Relaxed structures: Pm-3m KTaO3(110) on I-42d CuGaSe2(101)

3 cells of KTaO3(110) on 2 of CuGaSe2(101), with [1-10] along [010]; the film is strained by +3.6% and −0.7% in the plane and −0.4% along its normal. The learned potential PET-MAD placed the film on the substrate, for up to three pairs of terminations. DFT then relaxed up to 6 Å on each side of the interface, with the rest of the substrate held and the rest of the film rigid, and the same atoms of each slab alone.

The interface (20 Cu, 20 Ga, 21 K, 63 O, 40 Se and 21 Ta atoms), relaxed in r2SCAN+rVV10:
185
Lattice="5.5943 0 0 0 12.3769 0 0 0 60.48" pbc="T T F"
Se 4.212 5.305 7.895
Se 1.415 11.493 7.895
Se 1.314 2.914 8.906
Se 4.111 9.103 8.906
Ga 2.404 0.838 9.084
Ga 5.201 7.027 9.084
Ga 2.785 4.657 9.68
Ga 5.582 10.845 9.68
Se 4.281 0.423 10.459
Se 1.484 6.612 10.459
Cu 0.112 2.336 10.9
Cu 2.91 8.524 10.9
Se 4.198 4.105 11.597
Se 1.401 10.294 11.597
Cu 5.562 5.978 12.212
Cu 2.765 12.167 12.212
Se 1.393 1.666 12.831
Se 4.191 7.855 12.831
Ga 2.797 3.527 13.472
Ga 0 9.715 13.472
Se 1.377 5.39 14.096
Se 4.174 11.579 14.096
Ga 0 1.065 14.719
Ga 2.797 7.253 14.719
Se 4.196 2.938 15.362
Se 1.399 9.126 15.362
Cu 0 4.791 15.967
Cu 2.797 10.98 15.967
Se 1.42 0.466 16.591
Se 4.217 6.654 16.591
Cu 2.797 2.329 17.214
Cu 0 8.518 17.214
Se 1.399 4.183 17.819
Se 4.196 10.371 17.819
Ga 2.797 6.055 18.462
Ga 0 12.244 18.462
Se 4.174 1.73 19.086
Se 1.377 7.919 19.086
Ga 0 3.593 19.709
Ga 2.797 9.782 19.709
Se 4.196 5.466 20.353
Se 1.399 11.655 20.353
Cu 2.797 1.131 20.957
Cu 0 7.32 20.957
Se 1.42 2.994 21.581
Se 4.217 9.183 21.581
Cu 2.797 4.858 22.205
Cu 0 11.046 22.205
Se 4.196 0.523 22.809
Se 1.399 6.711 22.809
Ga 0 2.396 23.452
Ga 2.797 8.584 23.452
Se 4.174 4.259 24.076
Se 1.377 10.447 24.076
Ga 0 6.122 24.7
Ga 2.797 12.31 24.7
Se 1.399 1.806 25.343
Se 4.196 7.995 25.343
Cu 2.797 3.66 25.947
Cu 0 9.848 25.947
Se 1.42 5.523 26.571
Se 4.217 11.711 26.571
Cu 5.561 1.226 27.191
Cu 2.847 7.334 27.215
Se 1.424 9.2 27.723
Se 4.192 3.076 27.853
Ga 2.755 11.09 28.378
Ga 0.013 4.946 28.495
Se 1.432 0.656 29.008
Se 4.137 6.776 29.149
Ga 0.045 8.635 29.613
Ga 2.818 2.526 29.794
Se 4.249 10.571 30.169
Se 1.443 4.427 30.417
Cu 5.275 0.326 30.482
Cu 2.908 6.498 31.198
Cu 0.523 2.548 31.441
Se 1.152 8.088 31.611
Se 3.929 1.773 31.79
Cu 2.879 9.516 31.77
O 3.546 6.01 33.001
O 1.185 1.873 33.172
O 3.918 10.016 33.301
K 5.342 12.057 33.947
K 5.306 3.88 34.114
K 5.25 7.918 34.285
Ta 2.43 1.644 34.464
O 2.554 3.87 34.509
O 2.507 12.102 34.474
Ta 2.643 5.778 34.565
O 2.438 7.995 34.648
Ta 2.639 9.889 34.612
O 0.944 5.876 35.629
O 0.873 10.104 35.622
O 4.154 1.793 35.656
O 3.898 5.899 35.918
O 1.304 1.763 35.967
O 3.777 10.006 36.07
Ta 5.342 1.933 37.186
O 5.375 3.822 37.223
Ta 5.416 6.041 37.229
O 5.398 7.921 37.225
Ta 5.402 10.212 37.23
K 2.574 3.836 37.264
K 2.598 7.973 37.323
O 5.358 12.082 37.257
K 2.58 12.162 37.269
O 3.96 1.79 38.58
O 1.226 5.898 38.572
O 4 5.908 38.64
O 1.227 10.033 38.561
O 1.171 1.792 38.661
O 4.019 10.027 38.689
Ta 2.592 1.792 40.027
O 2.592 3.855 40.027
K 5.389 3.855 40.027
Ta 2.592 5.918 40.027
O 2.592 7.981 40.027
K 5.389 7.981 40.027
Ta 2.592 10.043 40.027
O 2.592 12.106 40.027
K 5.389 12.106 40.027
O 1.194 1.792 41.429
O 3.991 1.792 41.429
O 1.194 5.918 41.429
O 3.991 5.918 41.429
O 1.194 10.043 41.429
O 3.991 10.043 41.429
Ta 5.389 1.792 42.831
K 2.592 3.855 42.831
O 5.389 3.855 42.831
Ta 5.389 5.918 42.831
K 2.592 7.981 42.831
O 5.389 7.981 42.831
Ta 5.389 10.043 42.831
K 2.592 12.106 42.831
O 5.389 12.106 42.831
O 1.194 1.792 44.233
O 3.991 1.792 44.233
O 1.194 5.918 44.233
O 3.991 5.918 44.233
O 1.194 10.043 44.233
O 3.991 10.043 44.233
Ta 2.592 1.792 45.635
O 2.592 3.855 45.635
K 5.389 3.855 45.635
Ta 2.592 5.918 45.635
O 2.592 7.981 45.635
K 5.389 7.981 45.635
Ta 2.592 10.043 45.635
O 2.592 12.106 45.635
K 5.389 12.106 45.635
O 1.194 1.792 47.037
O 3.991 1.792 47.037
O 1.194 5.918 47.037
O 3.991 5.918 47.037
O 1.194 10.043 47.037
O 3.991 10.043 47.037
Ta 5.418 1.631 48.447
K 2.594 3.841 48.365
O 5.397 3.883 48.411
Ta 5.418 5.756 48.447
K 2.594 7.967 48.365
O 5.397 8.009 48.411
Ta 5.418 9.882 48.447
K 2.594 12.092 48.365
O 5.397 12.135 48.411
O 3.827 1.82 49.673
O 3.827 5.946 49.673
O 3.827 10.072 49.673
O 0.865 1.769 50.057
O 0.865 5.894 50.057
O 0.865 10.02 50.057
Ta 2.632 1.935 51.075
O 2.391 3.846 51.123
Ta 2.632 6.06 51.075
O 2.391 7.972 51.123
Ta 2.632 10.186 51.075
O 2.391 12.098 51.123
K 5.238 3.899 51.838
K 5.238 8.025 51.838
K 5.238 12.151 51.838
O 3.642 1.776 52.548
O 3.642 5.902 52.548
O 3.642 10.027 52.548

The strained slab of Pm-3m KTaO3(110) alone (21 K, 63 O and 21 Ta atoms), relaxed in r2SCAN+rVV10:
105
Lattice="5.5943 0 0 0 12.3769 0 0 0 33.6" pbc="T T F"
O 3.524 1.763 7.096
O 3.522 5.888 7.095
O 3.522 10.014 7.096
K 5.143 3.906 7.78
K 5.143 8.031 7.772
K 5.143 12.157 7.783
Ta 2.543 1.92 8.585
O 2.312 3.83 8.554
Ta 2.542 6.045 8.585
O 2.312 7.956 8.553
Ta 2.542 10.171 8.585
O 2.312 12.082 8.554
O 0.74 1.745 9.516
O 0.74 5.871 9.515
O 0.74 9.996 9.515
O 3.728 1.804 9.999
O 3.728 5.93 9.999
O 3.728 10.056 9.999
Ta 5.362 1.95 11.167
O 5.342 3.822 11.205
Ta 5.362 6.076 11.167
O 5.342 7.947 11.205
Ta 5.362 10.201 11.167
O 5.342 12.073 11.205
K 2.549 3.918 11.276
K 2.549 8.044 11.276
K 2.549 12.17 11.276
O 1.194 1.8 12.511
O 1.194 5.925 12.511
O 1.194 10.051 12.511
O 3.975 1.792 12.632
O 3.975 5.917 12.632
O 3.975 10.043 12.632
Ta 2.565 1.809 13.985
O 2.565 3.872 13.985
K 5.362 3.872 13.985
Ta 2.565 5.935 13.985
O 2.565 7.998 13.985
K 5.362 7.998 13.985
Ta 2.565 10.06 13.985
O 2.565 12.123 13.985
K 5.362 12.123 13.985
O 1.166 1.809 15.387
O 3.964 1.809 15.387
O 1.166 5.935 15.387
O 3.964 5.935 15.387
O 1.166 10.06 15.387
O 3.964 10.06 15.387
Ta 5.362 1.809 16.789
K 2.565 3.872 16.789
O 5.362 3.872 16.789
Ta 5.362 5.935 16.789
K 2.565 7.998 16.789
O 5.362 7.998 16.789
Ta 5.362 10.06 16.789
K 2.565 12.123 16.789
O 5.362 12.123 16.789
O 1.166 1.809 18.191
O 3.964 1.809 18.191
O 1.166 5.935 18.191
O 3.964 5.935 18.191
O 1.166 10.06 18.191
O 3.964 10.06 18.191
Ta 2.565 1.809 19.593
O 2.565 3.872 19.593
K 5.362 3.872 19.593
Ta 2.565 5.935 19.593
O 2.565 7.998 19.593
K 5.362 7.998 19.593
Ta 2.565 10.06 19.593
O 2.565 12.123 19.593
K 5.362 12.123 19.593
O 1.166 1.809 20.996
O 3.964 1.809 20.996
O 1.166 5.935 20.996
O 3.964 5.935 20.996
O 1.166 10.06 20.996
O 3.964 10.06 20.996
K 2.567 3.858 22.323
K 2.567 7.984 22.323
K 2.567 12.11 22.323
Ta 5.391 1.648 22.405
O 5.37 3.901 22.369
Ta 5.391 5.774 22.405
O 5.37 8.026 22.369
Ta 5.391 9.899 22.405
O 5.37 12.152 22.369
O 3.8 1.837 23.631
O 3.8 5.963 23.631
O 3.8 10.089 23.631
O 0.838 1.786 24.016
O 0.838 5.912 24.016
O 0.838 10.037 24.016
Ta 2.605 1.952 25.033
Ta 2.605 6.077 25.033
Ta 2.605 10.203 25.033
O 2.364 3.864 25.081
O 2.364 7.989 25.081
O 2.364 12.115 25.081
K 5.211 3.917 25.797
K 5.211 8.042 25.797
K 5.211 12.168 25.797
O 3.615 1.793 26.506
O 3.615 5.919 26.506
O 3.615 10.045 26.506

The interface (20 Cu, 20 Ga, 21 K, 63 O, 40 Se and 21 Ta atoms), relaxed in r2SCAN+rVV10:
185
Lattice="5.5943 0 0 0 12.3769 0 0 0 57.6" pbc="T T F"
Se 3.815 1.667 6.505
Se 1.018 7.855 6.505
Cu 5.514 0.382 7.196
Cu 2.717 6.571 7.196
Cu 5.272 2.949 7.791
Cu 2.475 9.137 7.791
Se 4.3 5.226 8.088
Se 1.503 11.415 8.088
Ga 2.882 1.01 8.597
Ga 0.085 7.199 8.597
Se 1.42 2.841 9.342
Se 4.217 9.029 9.342
Ga 2.802 4.752 9.938
Ga 0.004 10.941 9.938
Se 4.192 0.419 10.577
Se 1.395 6.607 10.577
Cu 5.589 2.265 11.18
Cu 2.792 8.454 11.18
Se 4.217 4.126 11.804
Se 1.42 10.314 11.804
Cu 0 5.989 12.427
Cu 2.797 12.177 12.427
Se 1.399 1.654 13.032
Se 4.196 7.842 13.032
Ga 2.797 3.527 13.675
Ga 0 9.715 13.675
Se 1.377 5.39 14.299
Se 4.174 11.579 14.299
Ga 0 1.065 14.923
Ga 2.797 7.253 14.923
Se 4.196 2.938 15.566
Se 1.399 9.126 15.566
Cu 0 4.791 16.17
Cu 2.797 10.98 16.17
Se 1.42 0.466 16.794
Se 4.217 6.654 16.794
Cu 2.797 2.329 17.418
Cu 0 8.518 17.418
Se 1.399 4.183 18.022
Se 4.196 10.371 18.022
Ga 2.797 6.055 18.665
Ga 0 12.244 18.665
Se 4.174 1.73 19.289
Se 1.377 7.919 19.289
Ga 0 3.593 19.913
Ga 2.797 9.782 19.913
Se 4.196 5.466 20.556
Se 1.399 11.655 20.556
Cu 2.797 1.131 21.16
Cu 0 7.32 21.16
Se 1.42 2.994 21.784
Se 4.217 9.183 21.784
Cu 2.797 4.858 22.408
Cu 0 11.046 22.408
Se 4.196 0.523 23.012
Se 1.399 6.711 23.012
Ga 0 2.396 23.655
Ga 2.797 8.584 23.655
Se 4.174 4.259 24.279
Se 1.377 10.447 24.279
Ga 0 6.122 24.903
Ga 2.797 12.31 24.903
Se 1.377 1.802 25.533
Se 4.21 7.984 25.548
Cu 2.734 3.671 26.113
Cu 0.019 9.838 26.171
Se 4.249 11.722 26.729
Se 1.385 5.53 26.825
Cu 0.032 1.189 27.434
Cu 2.896 7.318 27.436
Se 1.524 9.197 27.925
Se 4.124 3.039 27.957
Ga 5.374 4.992 28.572
Ga 2.861 11.118 28.631
Se 1.46 0.627 29.238
Se 4.114 6.803 29.437
Ga 2.666 2.658 29.841
Ga 0.154 8.564 29.794
Se 4.472 10.49 30.264
Se 0.903 4.092 30.53
O 0.995 8.063 31.44
O 3.398 3.144 31.566
O 2.912 12.346 31.685
K 5.122 1.229 31.787
K 4.886 5.712 32.63
O 2.229 5.944 32.919
Ta 2.209 3.498 33.004
Ta 2.01 7.793 33
K 4.945 9.829 33.061
O 2.162 9.956 33.098
Ta 2.162 11.87 33.205
O 1.805 1.734 33.269
O 0.4 11.987 34.12
O 0.608 3.927 34.237
O 3.626 7.914 34.234
O 0.731 7.842 34.34
O 3.467 3.767 34.37
O 3.392 12.053 34.578
Ta 4.982 3.605 35.7
K 2.118 5.735 35.726
O 4.985 1.732 35.753
O 4.886 5.86 35.763
Ta 4.882 7.717 35.752
K 2.147 9.844 35.82
O 4.947 9.988 35.773
Ta 4.965 11.884 35.768
K 2.178 1.689 35.854
O 0.747 3.769 37.113
O 3.533 3.751 37.139
O 0.739 7.872 37.127
O 3.516 7.891 37.115
O 0.814 12.014 37.076
O 3.593 12.015 37.212
O 2.146 1.682 38.547
K 4.943 1.682 38.547
Ta 2.146 3.745 38.547
O 2.146 5.808 38.547
K 4.943 5.808 38.547
Ta 2.146 7.871 38.547
O 2.146 9.934 38.547
K 4.943 9.934 38.547
Ta 2.146 11.996 38.547
O 0.748 3.745 39.949
O 3.545 3.745 39.949
O 0.748 7.871 39.949
O 3.545 7.871 39.949
O 0.748 11.996 39.949
O 3.545 11.996 39.949
K 2.146 1.682 41.352
O 4.943 1.682 41.352
Ta 4.943 3.745 41.352
K 2.146 5.808 41.352
O 4.943 5.808 41.352
Ta 4.943 7.871 41.352
K 2.146 9.934 41.352
O 4.943 9.934 41.352
Ta 4.943 11.996 41.352
O 0.748 3.745 42.754
O 3.545 3.745 42.754
O 0.748 7.871 42.754
O 3.545 7.871 42.754
O 0.748 11.996 42.754
O 3.545 11.996 42.754
O 2.146 1.682 44.156
K 4.943 1.682 44.156
Ta 2.146 3.745 44.156
O 2.146 5.808 44.156
K 4.943 5.808 44.156
Ta 2.146 7.871 44.156
O 2.146 9.934 44.156
K 4.943 9.934 44.156
Ta 2.146 11.996 44.156
O 0.748 3.745 45.558
O 3.545 3.745 45.558
O 0.748 7.871 45.558
O 3.545 7.871 45.558
O 0.748 11.996 45.558
O 3.545 11.996 45.558
K 2.148 1.669 46.886
O 4.951 1.711 46.931
K 2.148 5.794 46.886
O 4.951 5.837 46.931
K 2.148 9.92 46.886
O 4.951 9.962 46.931
Ta 4.972 3.584 46.968
Ta 4.972 7.71 46.968
Ta 4.972 11.835 46.968
O 3.381 3.773 48.194
O 3.381 7.899 48.194
O 3.381 12.025 48.194
O 0.419 3.722 48.578
O 0.419 7.848 48.578
O 0.419 11.973 48.578
O 1.945 1.674 49.643
Ta 2.186 3.888 49.595
O 1.945 5.8 49.643
Ta 2.186 8.013 49.595
O 1.945 9.925 49.643
Ta 2.186 12.139 49.595
K 4.792 1.727 50.359
K 4.792 5.853 50.359
K 4.792 9.978 50.359
O 3.196 3.729 51.068
O 3.196 7.855 51.068
O 3.196 11.981 51.068
